Relaxed surfaces of Co5ZnAl4 (P4/mmm)

Miller indices refer to the conventional cell with roughly a = 2.9 Å, c = 14.3 Å. A slab's termination, or an adsorbate's site, needn't be the most stable one. Unless it was free, the lattice is the bulk crystal's, which may come from another functional.

A (001) slab with N added as an adsorbate (Al24Co30NZn6), relaxed in r2SCAN with the first 30 atoms held:
61
Lattice="2.8866 5.6237 0 -5.7733 5.6237 0 0 0 26.6603" pbc="T T F"
Zn -1.443 1.406 5.815
Zn -4.33 4.218 5.815
Zn -1.443 4.218 5.815
Zn 1.443 4.218 5.815
Zn -4.33 7.03 5.815
Zn -1.443 7.03 5.815
Co 0 0 7.193
Co -2.887 2.812 7.193
Co 0 2.812 7.193
Co -2.887 5.624 7.193
Co 0 5.624 7.193
Co -2.887 8.436 7.193
Al -1.443 1.406 8.575
Al -4.33 4.218 8.575
Al -1.443 4.218 8.575
Al 1.443 4.218 8.575
Al -4.33 7.03 8.575
Al -1.443 7.03 8.575
Co 0 0 10.001
Co -2.887 2.812 10.001
Co 0 2.812 10.001
Co -2.887 5.624 10.001
Co 0 5.624 10.001
Co -2.887 8.436 10.001
Al -1.443 1.406 11.392
Al -4.33 4.218 11.392
Al -1.443 4.218 11.392
Al 1.443 4.218 11.392
Al -4.33 7.03 11.392
Al -1.443 7.03 11.392
Co -2.888 2.813 12.799
Co -0.002 2.812 12.797
Co -5.771 5.623 12.797
Co -2.886 5.623 12.799
Co -0.003 5.626 12.798
Co -2.883 8.433 12.798
Al -4.328 4.217 14.223
Al -1.445 4.219 14.223
Al 1.443 4.218 14.2
Al -4.327 7.029 14.218
Al -1.443 7.029 14.222
Al 1.44 7.03 14.217
Co -2.889 2.814 15.629
Co -0.004 2.813 15.617
Co -5.769 5.622 15.617
Co -2.884 5.621 15.629
Co -0.01 5.636 15.632
Co -2.877 8.423 15.632
Al 1.443 4.217 16.927
Al -1.429 1.441 17.049
Al -4.32 4.211 17.082
Al -1.453 4.224 17.08
Al -4.345 6.993 17.051
Al -1.443 7.03 17.101
Co 0.132 2.848 18.566
Co 0.134 5.592 18.583
Co 2.753 5.588 18.567
Co -2.91 5.655 18.628
Co 0.031 8.404 18.629
Co -3.022 8.464 18.582
N 1.444 4.216 18.959

A (001) slab with O added as an adsorbate (Al24Co30OZn6), relaxed in r2SCAN with the first 30 atoms held:
61
Lattice="2.8866 5.6237 0 -5.7733 5.6237 0 0 0 26.6603" pbc="T T F"
Zn -1.443 1.406 5.815
Zn -4.33 4.218 5.815
Zn -1.443 4.218 5.815
Zn 1.443 4.218 5.815
Zn -4.33 7.03 5.815
Zn -1.443 7.03 5.815
Co 0 0 7.193
Co -2.887 2.812 7.193
Co 0 2.812 7.193
Co -2.887 5.624 7.193
Co 0 5.624 7.193
Co -2.887 8.436 7.193
Al -1.443 1.406 8.575
Al -4.33 4.218 8.575
Al -1.443 4.218 8.575
Al 1.443 4.218 8.575
Al -4.33 7.03 8.575
Al -1.443 7.03 8.575
Co 0 0 10.001
Co -2.887 2.812 10.001
Co 0 2.812 10.001
Co -2.887 5.624 10.001
Co 0 5.624 10.001
Co -2.887 8.436 10.001
Al -1.443 1.406 11.392
Al -4.33 4.218 11.392
Al -1.443 4.218 11.392
Al 1.443 4.218 11.392
Al -4.33 7.03 11.392
Al -1.443 7.03 11.392
Co -0.001 0.001 12.799
Co -2.886 2.811 12.799
Co -0.001 2.812 12.8
Co -2.886 5.623 12.796
Co 0.001 5.623 12.799
Co -2.887 8.437 12.797
Al -1.443 1.406 14.209
Al -4.33 4.218 14.217
Al -1.44 4.217 14.222
Al 1.44 4.219 14.222
Al -4.331 7.031 14.218
Al -1.442 7.029 14.218
Co -0.003 0.007 15.631
Co -0.007 2.804 15.634
Co -2.889 5.62 15.606
Co 0.007 5.631 15.634
Co -2.884 8.44 15.606
Co 0.004 8.429 15.632
Al -1.443 1.406 17.015
Al -4.33 4.218 17.045
Al -1.445 4.23 17.052
Al 1.446 4.207 17.051
Al -4.3 7.025 17.051
Al -1.473 7.034 17.051
Co 0.095 2.841 18.6
Co -5.689 5.566 18.627
Co -2.867 5.61 18.571
Co -0.094 5.593 18.605
Co -2.907 8.448 18.568
Co -0.086 8.493 18.626
O -1.442 1.405 18.861
